Relaxed structures from a DFT study of an O vacancy holding one H in amorphous Ga-Zn oxide (Ga:Zn = 1:5)

They can include metastable forms and reference structures, such as a clean host or a free molecule. Learned potentials proposed many of the starting structures, and made any amorphous part.

A periodic cell (Ga12HO77Zn60, charge +1), relaxed in r2SCAN:
150
Lattice="12.3414 0 0 0 12.3414 0 0 0 12.3414" pbc="T T T"
Zn 3.512 7.584 0.037
Zn 6.47 2.732 0.219
H 9.519 10.37 0.192
Ga 0.386 11.772 0.245
Zn 2.072 2.437 0.346
Zn 3.262 10.252 0.264
Zn 6.431 11.463 0.542
O 0.693 3.863 0.551
O 4.518 11.679 0.749
O 5.504 4.328 0.817
Zn 11.972 8.371 0.807
O 0.67 1.095 0.985
O 8.151 2.293 0.96
Ga 1.515 5.47 1.009
Zn 8.836 7.761 1.051
O 10.147 0.34 1.442
Zn 9.059 4.073 1.366
Ga 6.051 6.134 1.425
O 0.203 6.66 1.433
O 2.868 8.783 1.447
O 0.067 10.327 1.411
O 7.874 6.202 1.665
Zn 12.009 2.607 1.798
Zn 10.332 10.633 1.835
O 10.262 8.57 1.959
O 2.998 2.332 2.078
Zn 4.076 3.969 2.104
O 7.431 11.756 2.07
Ga 8.499 0.915 2.161
O 10.75 3.861 2.455
O 2.594 5.205 2.469
Zn 1.57 9.889 2.594
Zn 1.764 0.955 2.712
Zn 11.52 5.664 2.738
Zn 4.313 11.797 2.731
O 5.127 6.917 2.765
Zn 4.019 8.49 3.067
O 8.115 3.894 3.332
O 2.369 11.601 3.264
Zn 11.018 0.512 3.41
O 5.15 10.095 3.379
Zn 7.117 10.321 3.358
O 0.142 1.668 3.595
Zn 8.222 5.841 3.608
O 4.884 0.971 3.714
O 4.955 4.01 3.847
Ga 10.042 8.272 3.807
O 10.384 11.139 3.792
O 9.107 1.245 3.889
O 10.08 6.377 3.925
Zn 9.717 3.141 4.049
O 8.316 8.903 4.018
Zn 3.765 2.424 4.087
O 2.331 9.049 4.199
Ga 2.219 5.191 4.296
O 0.462 5.841 4.4
Zn 6.666 3.393 4.47
Zn 5.129 5.937 4.478
Zn 0.87 7.814 4.8
O 11.493 8.693 4.803
O 2.326 3.428 5.02
O 6.967 5.875 5.034
Zn 0.414 2.726 5.182
Zn 2.37 10.949 5.16
O 7.007 11.257 5.221
Zn 5.673 0.455 5.337
O 3.399 6.192 5.257
Zn 8.8 12.197 5.316
Zn 5.122 10.223 5.385
Zn 11.256 10.513 5.429
O 10.901 3.352 5.526
Zn 11.043 5.432 5.514
Zn 7.996 9.595 5.831
O 6.276 2.221 5.942
O 5.235 8.527 6.126
O 0.671 11.107 6.228
O 4.003 11.656 6.167
Zn 3.455 7.837 6.356
Ga 7.648 6.452 6.612
O 1.548 7.961 6.635
O 9.607 10.669 6.561
O 9.315 5.701 6.739
O 8.752 1.014 6.932
Zn 10.275 2.221 7.019
O 0.902 2.267 7.03
Zn 2.71 3.219 7.008
O 7.987 8.221 7.166
O 11.995 5.344 7.318
Zn 0.534 0.341 7.363
Zn 0.631 9.492 7.443
Ga 7.143 1.755 7.477
Zn 1.283 6.35 7.6
O 6.286 6.005 7.81
Zn 5.842 8.114 7.911
Zn 9.658 9.018 7.869
Zn 4.304 0.149 7.952
O 11.096 0.712 8.094
O 2.528 4.87 8.092
Zn 0.035 3.57 8.196
Ga 10.331 5.36 8.183
O 11.448 8.508 8.151
O 6.207 0.402 8.306
O 3.644 2.04 8.28
Zn 4.318 5.628 8.278
O 3.921 7.505 8.343
Zn 9.492 11.924 8.347
O 10.358 3.543 8.533
O 7.522 2.925 8.845
O 1.618 9.867 9.043
Zn 6.842 4.653 9.084
O 1.223 0.464 9.266
O 9.395 10.217 9.423
Zn 2.649 8.308 9.515
Zn 2.085 2.176 9.589
O 1.149 6.939 9.596
O 10.453 6.368 9.712
O 6.339 8.699 9.664
Zn 4.809 2.549 9.791
Zn 9.213 2.491 9.764
O 4.92 4.482 9.81
Ga 11.825 7.725 9.755
O 3.967 11.675 9.79
Zn 11.726 0.939 9.928
Ga 2.121 11.33 9.925
O 0.745 3.637 10.011
Zn 6.946 0.309 10.111
Zn 1.875 5.196 10.098
O 8.844 0.583 10.171
Zn 5.056 10.06 10.269
Zn 7.918 9.592 10.432
O 7.59 5.502 10.606
Zn 6.621 7.177 10.792
O 10.745 2.241 11.047
Ga 9.226 6.125 11.095
O 3.615 9.031 11.076
Zn 10.442 10.18 11.095
O 6.656 10.937 11.119
O 5.832 1.581 11.192
O 3.178 2.173 11.192
O 11.564 8.619 11.303
O 11.468 11.836 11.262
Zn 11.604 3.888 11.491
O 8.492 7.861 11.532
Zn 4.112 0.512 11.581
Zn 4.558 5.054 11.561
O 2.008 11.476 11.769
Zn 9.853 0.692 11.888
O 2.686 5.774 11.888
O 10.059 4.96 12.217
O 5.338 6.841 12.198

A periodic cell (Ga12HO77Zn60, charge +1), relaxed in HSE06:
150
Lattice="12.3414 0 0 0 12.3414 0 0 0 12.3414" pbc="T T T"
Zn 3.517 7.592 0.044
Zn 6.461 2.737 0.231
H 9.496 10.361 0.17
Ga 0.387 11.768 0.245
Zn 2.073 2.427 0.35
Zn 3.259 10.253 0.25
O 0.698 3.864 0.545
Zn 6.414 11.456 0.545
O 4.51 11.68 0.749
O 5.501 4.342 0.82
Zn 11.964 8.367 0.804
O 0.673 1.086 0.986
O 8.135 2.282 0.972
Ga 1.512 5.47 1.008
Zn 8.82 7.792 1.052
O 10.141 0.331 1.44
Zn 9.076 4.044 1.367
Ga 6.045 6.148 1.426
O 0.203 6.656 1.429
O 2.871 8.796 1.447
O 0.071 10.328 1.411
O 7.853 6.25 1.679
Zn 12.047 2.629 1.815
Zn 10.343 10.634 1.845
O 10.261 8.578 1.958
O 2.994 2.342 2.084
Zn 4.071 3.987 2.107
O 7.443 11.737 2.056
Ga 8.495 0.9 2.156
O 10.762 3.864 2.455
O 2.576 5.202 2.472
Zn 1.58 9.897 2.597
Zn 1.759 0.954 2.708
Zn 4.309 11.794 2.738
Zn 11.526 5.673 2.752
O 5.102 6.913 2.757
Zn 4.014 8.501 3.07
O 8.124 3.907 3.326
O 2.367 11.607 3.27
Zn 11.005 0.525 3.387
O 5.15 10.097 3.386
Zn 7.112 10.324 3.364
O 0.141 1.67 3.594
Zn 8.224 5.849 3.603
O 4.887 0.97 3.708
O 4.957 4.015 3.842
Ga 10.047 8.273 3.802
O 10.385 11.156 3.807
O 9.102 1.248 3.874
O 10.081 6.385 3.931
Zn 9.722 3.139 4.037
O 8.327 8.906 4.011
Zn 3.778 2.433 4.074
O 2.328 9.055 4.206
Ga 2.219 5.188 4.3
O 0.467 5.839 4.408
Zn 6.67 3.417 4.471
Zn 5.129 5.941 4.47
Zn 0.872 7.817 4.813
O 11.495 8.697 4.79
O 2.326 3.428 5.02
O 6.969 5.87 5.035
Zn 0.412 2.731 5.182
Zn 2.363 10.954 5.166
O 7.011 11.254 5.218
Zn 5.681 0.463 5.327
O 3.398 6.186 5.255
Zn 8.804 12.192 5.308
Zn 5.13 10.23 5.395
Zn 11.257 10.509 5.428
O 10.898 3.353 5.523
Zn 11.038 5.431 5.523
Zn 8.008 9.587 5.825
O 6.293 2.223 5.934
O 5.23 8.539 6.138
O 0.667 11.103 6.24
O 4.009 11.662 6.163
Zn 3.461 7.822 6.364
Ga 7.651 6.443 6.61
O 1.551 7.955 6.643
O 9.606 10.66 6.562
O 9.312 5.693 6.753
O 8.751 1.014 6.919
Zn 10.268 2.226 7.02
O 0.896 2.267 7.03
Zn 2.701 3.216 7.009
O 7.994 8.207 7.154
O 11.991 5.348 7.325
Zn 0.524 0.342 7.371
Ga 7.149 1.756 7.471
Zn 0.636 9.481 7.456
Zn 1.284 6.346 7.609
O 6.291 5.995 7.803
Zn 5.847 8.095 7.911
Zn 9.656 9.021 7.872
Zn 4.311 0.156 7.952
O 11.088 0.712 8.094
O 2.529 4.865 8.095
Zn 0.036 3.576 8.196
Ga 10.332 5.353 8.187
O 11.446 8.504 8.163
O 6.212 0.411 8.3
O 3.639 2.04 8.282
Zn 4.321 5.622 8.283
O 3.922 7.494 8.349
Zn 9.488 11.921 8.336
O 10.364 3.541 8.533
O 7.531 2.929 8.827
O 1.63 9.868 9.043
Zn 6.84 4.649 9.092
O 1.217 0.455 9.269
O 9.39 10.216 9.422
Zn 2.649 8.306 9.516
Zn 2.082 2.163 9.589
O 1.148 6.933 9.6
O 10.456 6.351 9.719
O 6.344 8.702 9.659
Zn 9.215 2.481 9.757
Zn 4.788 2.557 9.802
O 4.92 4.486 9.821
Ga 11.823 7.709 9.754
O 3.962 11.671 9.787
Zn 11.717 0.924 9.926
Ga 2.121 11.328 9.925
O 0.749 3.631 10.009
Zn 6.941 0.322 10.11
Zn 1.871 5.192 10.099
O 8.84 0.581 10.167
Zn 5.06 10.057 10.265
Zn 7.912 9.606 10.432
O 7.595 5.513 10.596
Zn 6.635 7.189 10.799
O 10.744 2.232 11.046
Ga 9.225 6.123 11.097
O 3.621 9.029 11.075
Zn 10.462 10.168 11.077
O 6.648 10.946 11.117
O 5.827 1.59 11.196
O 3.171 2.158 11.193
O 11.573 8.606 11.297
O 11.47 11.83 11.267
Zn 11.6 3.877 11.487
O 8.503 7.858 11.53
Zn 4.121 0.503 11.566
Zn 4.564 5.076 11.566
O 1.997 11.465 11.762
Zn 9.861 0.678 11.88
O 2.686 5.779 11.895
O 10.044 4.948 12.213
O 5.343 6.852 12.2

A periodic cell (Ga12HO77Zn60, charge +1), relaxed in r2SCAN:
150
Lattice="12.3414 0 0 0 12.3414 0 0 0 12.3414" pbc="T T T"
Zn 3.514 7.552 0.028
Zn 6.277 2.59 0.307
Zn 3.099 10.17 0.336
Ga 0.266 11.726 0.253
Zn 2.856 2.815 0.528
O 0.889 3.817 0.457
O 4.82 3.765 0.727
Zn 6.282 10.417 0.726
O 4.516 11.442 0.724
Zn 12.041 8.329 0.807
O 8.043 2.182 0.855
Zn 8.931 7.932 0.928
Ga 1.54 5.481 0.956
O 9.653 12.06 1.11
Zn 9.198 3.742 1.292
O 0.037 0.745 1.441
O 0.136 6.57 1.359
O 0.042 10.226 1.394
Ga 6.19 7.782 1.472
O 2.693 8.639 1.468
O 7.717 6.735 1.744
Ga 8.292 0.702 1.936
Zn 0.24 2.754 2.008
O 10.294 8.639 1.995
Zn 10.495 10.586 2.065
O 7.029 11.707 2.094
Zn 4.599 5.092 2.156
O 2.37 2.4 2.289
O 10.906 3.729 2.398
O 2.625 5.339 2.44
Zn 1.513 9.884 2.608
Zn 4.335 11.87 2.624
Zn 11.477 5.588 2.681
O 5.024 7.001 2.727
Zn 1.57 0.738 2.848
H 5.45 9.586 2.945
Zn 11.033 0.628 3.074
O 8.156 3.914 3.192
Zn 3.532 8.15 3.286
Zn 7.587 10.445 3.326
O 2.426 11.504 3.271
Zn 8.133 5.856 3.392
O 4.781 1.118 3.54
O 9.105 1.224 3.546
O 4.758 9.993 3.493
Zn 3.706 2.711 3.69
O 0.132 1.626 3.838
O 5.002 4.194 3.834
Ga 10.005 8.173 3.821
Zn 9.754 3.085 3.934
O 10.044 6.311 3.858
O 10.415 11.308 3.896
O 8.345 8.924 4.096
Ga 2.2 5.27 4.261
O 2.065 9.043 4.266
Zn 6.684 3.403 4.353
O 0.42 5.852 4.385
Zn 5.211 6.106 4.625
Zn 0.707 7.78 4.917
O 11.349 8.675 4.92
O 7.041 5.934 4.987
O 3.373 6.514 4.979
O 2.357 3.588 5.062
O 7.01 11.271 5.118
Zn 8.876 12.268 5.119
Zn 5.503 0.558 5.189
Zn 0.448 2.832 5.235
Zn 2.381 10.929 5.176
O 10.851 3.368 5.483
Zn 11 5.394 5.48
Zn 5.24 10.25 5.454
Zn 11.274 10.542 5.471
O 6.308 2.208 5.829
Zn 7.991 9.672 5.895
O 4.046 11.685 6.12
O 5.203 8.534 6.172
O 0.702 11.057 6.28
Zn 3.407 7.88 6.447
Ga 7.683 6.446 6.598
O 9.614 10.642 6.578
O 8.775 1.009 6.743
O 1.489 7.921 6.72
O 9.358 5.737 6.751
Zn 10.3 2.191 6.956
O 0.959 2.257 7.036
Zn 2.776 3.175 7.003
O 7.98 8.217 7.153
Zn 0.57 0.347 7.337
O 12.011 5.297 7.307
Ga 7.158 1.696 7.377
Zn 0.651 9.488 7.532
Zn 1.319 6.257 7.624
O 6.3 5.975 7.773
Zn 9.659 8.956 7.825
Zn 5.856 8.075 7.936
Zn 4.356 0.137 7.968
O 11.107 0.671 8.032
O 2.594 4.835 8.086
O 6.273 0.322 8.236
Zn 0.076 3.522 8.208
Ga 10.346 5.253 8.168
Zn 9.447 11.917 8.21
O 3.662 2.004 8.312
Zn 4.353 5.623 8.361
O 3.905 7.492 8.372
O 11.44 8.665 8.436
O 10.399 3.452 8.511
O 7.581 2.914 8.693
Zn 6.852 4.597 9.06
O 1.563 9.841 9.176
O 1.225 0.418 9.267
O 9.354 10.202 9.344
O 1.192 6.831 9.6
Zn 2.627 8.275 9.569
Zn 2.106 2.1 9.672
Zn 9.197 2.435 9.72
O 10.486 6.212 9.726
O 6.344 8.613 9.695
Ga 11.855 7.497 9.817
O 3.987 11.598 9.79
Zn 11.721 0.91 9.873
Zn 4.781 2.537 9.855
O 4.954 4.477 9.859
O 8.815 0.518 9.967
O 0.783 3.561 10.006
Ga 2.139 11.326 9.997
Zn 6.925 0.178 10.114
Zn 1.952 5.093 10.13
Zn 5.086 9.987 10.342
Zn 11.001 10.031 10.305
Zn 7.951 9.543 10.396
O 7.6 5.437 10.596
Zn 6.668 7.117 10.857
O 10.703 2.1 11.05
O 5.865 1.501 11.11
Ga 9.246 5.998 11.121
O 3.578 9.027 11.112
O 11.459 11.688 11.148
O 3.224 1.987 11.236
O 6.707 10.837 11.199
O 11.599 8.508 11.305
O 8.614 7.803 11.423
Zn 4.282 0.354 11.593
Zn 11.683 3.674 11.569
Zn 4.727 5.077 11.649
Zn 9.757 0.414 11.678
O 1.923 11.486 11.842
O 2.732 5.777 11.854
O 10.064 4.802 12.22
O 5.374 6.844 12.297

A periodic cell (Ga12HO77Zn60, charge +1), relaxed in HSE06:
150
Lattice="12.3414 0 0 0 12.3414 0 0 0 12.3414" pbc="T T T"
Zn 3.519 7.556 0.034
Zn 6.277 2.581 0.309
Zn 3.113 10.172 0.316
Ga 0.264 11.71 0.254
Zn 2.854 2.832 0.52
O 0.888 3.826 0.456
O 4.821 3.769 0.721
Zn 6.29 10.462 0.714
O 4.512 11.456 0.723
Zn 12.015 8.322 0.798
O 8.039 2.187 0.875
Zn 8.891 7.945 0.947
Ga 1.538 5.484 0.961
O 9.66 12.065 1.115
Zn 9.199 3.75 1.292
O 0.038 0.732 1.433
O 0.145 6.575 1.37
O 0.046 10.216 1.394
Ga 6.187 7.761 1.488
O 2.714 8.655 1.47
O 7.71 6.716 1.754
Ga 8.305 0.704 1.942
Zn 0.243 2.747 1.997
O 10.284 8.641 1.985
Zn 10.504 10.585 2.069
O 7.047 11.713 2.088
Zn 4.587 5.082 2.161
O 2.374 2.388 2.275
O 10.912 3.732 2.39
O 2.616 5.328 2.445
Zn 1.526 9.88 2.607
Zn 4.322 11.869 2.627
Zn 11.487 5.59 2.692
O 5.015 6.993 2.733
Zn 1.56 0.737 2.834
H 5.43 9.586 2.919
Zn 11.034 0.628 3.071
O 8.164 3.914 3.208
Zn 3.537 8.159 3.286
Zn 7.546 10.433 3.332
O 2.415 11.507 3.272
Zn 8.143 5.853 3.41
O 4.776 1.114 3.542
O 9.112 1.223 3.549
O 4.772 10.003 3.492
Zn 3.701 2.706 3.68
O 0.129 1.635 3.824
O 5 4.189 3.833
Ga 10.014 8.175 3.81
Zn 9.768 3.083 3.926
O 10.053 6.318 3.861
O 10.423 11.312 3.893
O 8.358 8.92 4.08
Ga 2.203 5.264 4.266
O 2.074 9.043 4.271
Zn 6.683 3.411 4.36
O 0.428 5.848 4.393
Zn 5.21 6.096 4.617
Zn 0.715 7.78 4.922
O 11.359 8.678 4.9
O 7.039 5.935 4.996
O 3.372 6.498 4.99
O 2.357 3.584 5.059
O 7.018 11.258 5.118
Zn 8.87 12.266 5.12
Zn 5.492 0.571 5.193
Zn 0.448 2.824 5.233
Zn 2.373 10.936 5.175
O 10.853 3.369 5.484
Zn 10.998 5.391 5.489
Zn 5.244 10.258 5.461
Zn 11.274 10.539 5.462
O 6.315 2.207 5.833
Zn 8.013 9.653 5.878
O 4.048 11.691 6.118
O 5.199 8.55 6.183
O 0.699 11.059 6.285
Zn 3.412 7.868 6.449
Ga 7.687 6.439 6.602
O 9.616 10.638 6.574
O 8.773 1.011 6.743
O 1.492 7.918 6.724
O 9.354 5.726 6.762
Zn 10.291 2.199 6.96
O 0.952 2.258 7.037
Zn 2.767 3.176 7.004
O 7.989 8.206 7.146
Zn 0.56 0.349 7.346
O 12.007 5.305 7.315
Ga 7.162 1.701 7.378
Zn 0.659 9.483 7.535
Zn 1.319 6.256 7.631
O 6.304 5.967 7.768
Zn 9.658 8.971 7.828
Zn 5.858 8.055 7.933
Zn 4.36 0.143 7.971
O 11.101 0.675 8.036
O 2.594 4.832 8.088
O 6.275 0.332 8.233
Zn 0.078 3.531 8.207
Ga 10.347 5.251 8.171
Zn 9.443 11.921 8.208
O 3.658 2.004 8.312
Zn 4.354 5.617 8.364
O 3.903 7.481 8.372
O 11.44 8.673 8.444
O 10.404 3.456 8.514
O 7.588 2.921 8.684
Zn 6.853 4.598 9.069
O 1.575 9.843 9.171
O 1.22 0.411 9.271
O 9.351 10.207 9.347
O 1.185 6.83 9.604
Zn 2.626 8.272 9.564
Zn 2.102 2.091 9.669
Zn 9.203 2.431 9.718
O 10.48 6.218 9.72
O 6.345 8.608 9.689
Ga 11.85 7.496 9.81
O 3.98 11.594 9.787
Zn 11.714 0.896 9.875
Zn 4.764 2.544 9.864
O 4.956 4.48 9.865
O 8.817 0.522 9.975
O 0.787 3.56 10.003
Ga 2.137 11.323 9.996
Zn 6.927 0.192 10.111
Zn 1.942 5.097 10.133
Zn 5.087 9.98 10.332
Zn 11 10.026 10.301
Zn 7.944 9.542 10.389
O 7.607 5.449 10.591
Zn 6.677 7.126 10.87
O 5.859 1.505 11.11
O 10.71 2.099 11.051
Ga 9.247 6.008 11.119
O 3.583 9.019 11.107
O 3.219 1.985 11.232
O 6.7 10.839 11.181
O 11.46 11.679 11.152
O 11.596 8.5 11.296
O 8.617 7.805 11.433
Zn 4.279 0.353 11.578
Zn 11.68 3.679 11.563
Zn 9.772 0.421 11.683
Zn 4.725 5.086 11.652
O 1.914 11.473 11.835
O 2.727 5.783 11.862
O 10.059 4.808 12.211
O 5.377 6.847 12.303

A periodic cell (Ga12HO77Zn60, charge +1), relaxed in r2SCAN:
150
Lattice="12.3414 0 0 0 12.3414 0 0 0 12.3414" pbc="T T T"
Zn 3.553 7.534 0.092
Zn 6.558 2.724 0.217
Ga 0.337 11.705 0.223
Zn 2.061 2.368 0.314
Zn 3.248 10.156 0.354
O 0.713 3.826 0.51
O 5.538 4.294 0.82
Zn 11.756 8.326 0.788
O 4.637 11.446 0.793
O 8.275 2.368 0.896
Ga 1.491 5.471 0.931
Zn 6.543 10.617 0.874
O 0.597 1.037 0.978
Zn 8.27 8.331 1.076
O 9.846 12.287 1.224
Zn 9.087 4.178 1.307
Ga 6.165 6.078 1.355
O 0.157 6.641 1.372
O 12.33 10.292 1.41
O 2.808 8.648 1.51
O 7.982 6.175 1.566
Zn 12.044 2.617 1.788
O 10.092 8.686 1.921
Ga 8.53 0.962 2.065
O 2.955 2.355 2.07
Zn 4.077 3.947 2.061
Zn 10.426 10.634 2.099
O 7.108 12.104 2.198
O 10.752 3.839 2.42
O 2.628 5.259 2.364
Zn 1.498 9.868 2.562
Zn 1.8 0.907 2.672
Zn 11.521 5.635 2.688
O 5.436 7.088 2.732
Zn 4.338 11.677 2.743
Zn 6.579 8.874 2.799
H 7.016 11.792 3.121
O 2.353 11.55 3.222
O 8.067 3.886 3.334
Zn 3.724 8.279 3.272
O 4.993 9.873 3.432
Zn 8.19 5.839 3.543
Zn 11.107 0.613 3.648
O 0.233 1.728 3.592
Ga 9.93 8.162 3.748
O 4.696 0.899 3.787
O 9.206 1.272 3.772
O 4.921 4.063 3.835
O 10.084 6.289 3.878
Zn 9.693 3.193 4.018
O 10.442 11.261 3.951
Zn 3.733 2.464 4.081
O 8.155 8.567 4.056
Ga 2.238 5.288 4.19
O 2.096 9.093 4.232
O 0.462 5.848 4.37
Zn 5.186 5.986 4.401
Zn 6.65 3.5 4.564
O 3.404 6.586 4.81
Zn 0.729 7.82 4.841
O 11.319 8.641 4.823
O 2.358 3.58 5.028
O 6.97 5.76 5.055
Zn 2.374 10.94 5.149
Zn 0.466 2.839 5.165
O 6.965 11.344 5.159
Zn 8.768 12.196 5.226
Zn 5.622 0.492 5.367
Zn 5.212 10.243 5.354
O 10.913 3.345 5.492
Zn 11.03 5.424 5.498
Zn 11.247 10.446 5.529
Zn 7.912 9.634 5.666
O 6.227 2.26 5.976
O 5.225 8.544 6.152
O 3.993 11.596 6.209
O 0.672 11.068 6.26
Zn 3.442 7.873 6.384
O 9.53 10.645 6.514
Ga 7.656 6.456 6.596
O 9.329 5.703 6.733
O 1.514 7.929 6.652
O 8.737 1.041 6.841
O 0.948 2.249 6.983
Zn 10.293 2.203 6.984
Zn 2.76 3.171 7.016
O 7.969 8.239 7.069
O 12 5.338 7.315
Zn 0.573 0.332 7.353
Ga 7.149 1.778 7.488
Zn 0.712 9.497 7.509
Zn 1.329 6.29 7.584
O 6.331 6.019 7.845
Zn 9.607 9.006 7.778
Zn 5.866 8.144 7.919
Zn 4.339 0.076 7.981
O 11.109 0.678 8.045
O 2.604 4.855 8.037
Zn 0.082 3.539 8.168
Ga 10.321 5.298 8.177
Zn 9.425 11.95 8.229
O 3.652 1.984 8.29
Zn 4.392 5.615 8.322
O 3.919 7.476 8.332
O 6.212 0.47 8.386
O 11.437 8.762 8.386
O 10.423 3.493 8.523
O 7.612 2.986 8.796
O 1.674 9.846 9.12
Zn 6.901 4.681 9.153
O 1.247 0.401 9.277
O 9.341 10.253 9.31
Zn 2.146 2.09 9.633
O 1.192 6.868 9.559
Zn 2.7 8.276 9.572
O 10.421 6.354 9.675
Ga 11.859 7.568 9.75
O 6.372 8.729 9.662
Zn 4.856 2.458 9.782
Zn 9.24 2.474 9.761
O 4.956 4.409 9.807
Zn 11.749 0.916 9.885
O 4.042 11.643 9.86
O 8.835 0.562 10.042
O 0.807 3.567 9.98
Ga 2.204 11.315 9.999
Zn 1.941 5.126 10.064
Zn 6.951 0.221 10.205
Zn 10.983 10.085 10.278
Zn 5.136 10.055 10.412
Zn 7.993 9.608 10.457
O 7.627 5.553 10.674
Zn 6.659 7.228 10.804
O 10.762 2.138 11.044
O 3.663 8.983 11.129
O 5.895 1.589 11.205
O 3.23 1.997 11.241
Ga 9.262 6.211 11.184
O 11.468 11.712 11.17
O 11.615 8.56 11.253
O 6.769 10.903 11.286
Zn 11.615 3.811 11.446
Zn 4.59 5.01 11.548
O 8.563 7.947 11.531
Zn 4.322 0.424 11.735
Zn 9.802 0.497 11.736
O 2.705 5.733 11.837
O 1.988 11.373 11.836
O 10.146 4.946 12.14
O 5.352 6.777 12.175

A periodic cell (Ga12HO77Zn60, charge +1), relaxed in HSE06:
150
Lattice="12.3414 0 0 0 12.3414 0 0 0 12.3414" pbc="T T T"
Zn 3.562 7.539 0.095
Zn 6.549 2.719 0.234
Ga 0.337 11.699 0.221
Zn 2.06 2.359 0.321
Zn 3.25 10.158 0.336
O 0.718 3.827 0.506
O 5.53 4.3 0.822
Zn 11.76 8.32 0.784
O 4.629 11.45 0.791
O 8.264 2.374 0.914
Ga 1.492 5.469 0.931
Zn 6.537 10.634 0.862
O 0.596 1.027 0.978
Zn 8.291 8.324 1.073
O 9.838 12.284 1.222
Zn 9.095 4.185 1.293
Ga 6.17 6.077 1.356
O 0.161 6.634 1.37
O 12.335 10.292 1.407
O 2.812 8.659 1.507
O 7.979 6.15 1.571
Zn 12.069 2.635 1.799
O 10.103 8.681 1.925
Ga 8.531 0.962 2.064
O 2.957 2.354 2.073
Zn 4.071 3.956 2.065
Zn 10.433 10.632 2.099
O 7.113 12.107 2.201
O 10.752 3.846 2.41
O 2.616 5.253 2.369
Zn 1.507 9.874 2.564
Zn 1.791 0.907 2.666
Zn 11.527 5.639 2.7
O 5.434 7.082 2.726
Zn 4.337 11.674 2.746
Zn 6.58 8.868 2.821
H 7.022 11.791 3.117
O 2.348 11.555 3.224
Zn 3.723 8.296 3.268
O 8.065 3.877 3.367
O 4.992 9.876 3.438
Zn 11.102 0.614 3.637
O 0.23 1.731 3.589
Zn 8.198 5.821 3.55
Ga 9.936 8.158 3.747
O 4.688 0.893 3.792
O 9.212 1.264 3.765
O 4.918 4.064 3.835
O 10.086 6.291 3.882
O 10.456 11.26 3.946
Zn 9.702 3.185 4.003
Zn 3.74 2.468 4.072
O 8.171 8.574 4.053
Ga 2.24 5.283 4.194
O 2.096 9.094 4.235
O 0.469 5.844 4.374
Zn 5.185 5.987 4.39
Zn 6.64 3.508 4.581
O 3.402 6.574 4.817
Zn 0.735 7.819 4.849
O 11.321 8.635 4.821
O 2.358 3.578 5.028
O 6.966 5.775 5.056
Zn 2.363 10.949 5.15
Zn 0.467 2.838 5.165
O 6.965 11.339 5.158
Zn 8.761 12.196 5.229
Zn 5.626 0.493 5.361
Zn 5.206 10.254 5.362
O 10.914 3.343 5.488
Zn 11.025 5.419 5.502
Zn 11.244 10.44 5.518
Zn 7.918 9.627 5.666
O 6.224 2.254 5.984
O 5.222 8.562 6.163
O 3.989 11.603 6.211
O 0.665 11.069 6.266
Zn 3.448 7.864 6.383
O 9.529 10.646 6.51
Ga 7.658 6.454 6.596
O 9.323 5.696 6.741
O 1.517 7.926 6.657
O 8.734 1.048 6.838
Zn 10.284 2.212 6.985
O 0.942 2.252 6.985
Zn 2.751 3.173 7.02
O 7.976 8.23 7.067
O 11.997 5.342 7.317
Zn 0.563 0.335 7.36
Ga 7.148 1.774 7.489
Zn 0.72 9.492 7.514
Zn 1.327 6.291 7.592
O 6.332 6.01 7.835
Zn 9.605 9.021 7.782
Zn 5.867 8.127 7.918
Zn 4.344 0.084 7.985
O 11.102 0.683 8.045
O 2.603 4.855 8.038
Zn 0.08 3.548 8.169
Ga 10.323 5.298 8.174
Zn 9.421 11.954 8.226
O 3.652 1.988 8.295
Zn 4.392 5.613 8.322
O 3.916 7.467 8.332
O 6.222 0.457 8.376
O 11.438 8.769 8.395
O 10.423 3.498 8.522
O 7.608 2.984 8.789
O 1.686 9.849 9.116
Zn 6.895 4.676 9.152
O 1.242 0.395 9.279
O 9.34 10.257 9.316
Zn 2.142 2.08 9.631
O 1.185 6.867 9.563
Zn 2.7 8.276 9.568
O 10.424 6.357 9.664
Ga 11.856 7.569 9.746
O 6.371 8.724 9.66
Zn 4.834 2.473 9.801
Zn 9.239 2.47 9.754
O 4.952 4.419 9.817
Zn 11.741 0.903 9.883
O 4.035 11.64 9.858
O 8.834 0.566 10.047
O 0.812 3.567 9.975
Ga 2.202 11.315 9.996
Zn 1.935 5.129 10.065
Zn 6.949 0.236 10.203
Zn 10.983 10.079 10.279
Zn 7.982 9.61 10.448
Zn 5.136 10.051 10.404
O 7.637 5.56 10.653
Zn 6.671 7.232 10.813
O 10.764 2.136 11.039
O 3.667 8.976 11.126
O 5.888 1.596 11.21
O 3.221 1.992 11.241
Ga 9.266 6.211 11.166
O 11.61 8.552 11.249
O 11.47 11.706 11.173
O 6.761 10.908 11.273
Zn 11.616 3.807 11.439
O 8.569 7.941 11.525
Zn 4.593 5.026 11.555
Zn 4.325 0.421 11.722
Zn 9.815 0.503 11.736
O 2.704 5.738 11.843
O 1.978 11.364 11.827
O 10.147 4.949 12.119
O 5.362 6.78 12.181
